Rb3Lu2ScPo6 (C2/m)

Rb3Lu2ScPo6 was built from RbScPo2 (R-3m; itself a constructed crystal) by replacing 66.7% of the Sc by Lu in an ordered pattern.

How was it computed?
Structure relaxed by HSE06 in a DFT program. Relaxed separately: r2SCAN and the hybrid LC-ωPBE.

Computing times, on virtual CPUs of a shared AMD EPYC server
Method | k-points | One run
HSE06 | 2×2×2 | 2.5 min on 2 CPUs
r2SCAN | 4×4×3 | 2.1 min on 2 CPUs
LC-ωPBE | 2×2×2 | 3.1 min on 2 CPUs
One run is the wall time to compute the 12-atom cell from scratch, at fixed geometry with those k-points, plus any analysis of its bands, orbitals and charges, which differs between methods. Semilocal runs correct the energies, forces and stresses of HSE06 and LC-ωPBE for a coarse k-mesh, and a single run's time leaves them out.

Spin-orbit coupling splits the 6p bands of Po by 2 eV or more, so the gaps, masses and densities of states of a method without it are rough. LC-ωPBE is a long-range-corrected hybrid that was made for molecules, and leaves out a solid's screening. LC-ωPBE typically makes a semiconductor's gap 4.5 eV too wide. The HSE06 k-mesh is coarse, which can put its gap about 0.05 eV off.

Where are the atoms?
Monoclinic, C2/m (No. 12), with a = 7.822 Å, b = 13.548 Å, c = 9.075 Å, β = 106.7°
Lu 4h (0, 0.3337, 1/2)
Sc 2c (0, 0, 1/2)
Rb 4g (0, 0.1690, 0), 2b (0, 1/2, 0)
Po 8j (0.272, 0.3373, 0.304), 4i (0.260, 0, 0.303)

Rb has 6 Po at 3.69 to 3.75 Å; Lu has 6 Po at 3.14 Å; Sc has 6 Po at 3.06 Å.

What does the calculation predict?
Property | HSE06 | r2SCAN | LC-ωPBE
Band gap (eV) | 1.65 | 1.26 | 5.76
Formation energy (eV/atom) | −1.262 | −1.272 | n/a
Volume per atom (Å³) | 38.38 | 38.30 | 37.33
Bulk modulus (GPa) | 27 | 28 | 30
Harmonic-mean hole mass (m_e) | n/a | 0.24 | n/a
Shear modulus (GPa) | 16 | 17 | 18

In HSE06 the gap is indirect. The machine-learned potential PET-MAD-S 1.6+D3(BJ) has no result, as it shrinks the cell's volume by over 3%, and such a cell with this element isn't given.

What is known of its stability?
At 0 K, PBEsol in a DFT program finds no imaginary vibration at the zone centre.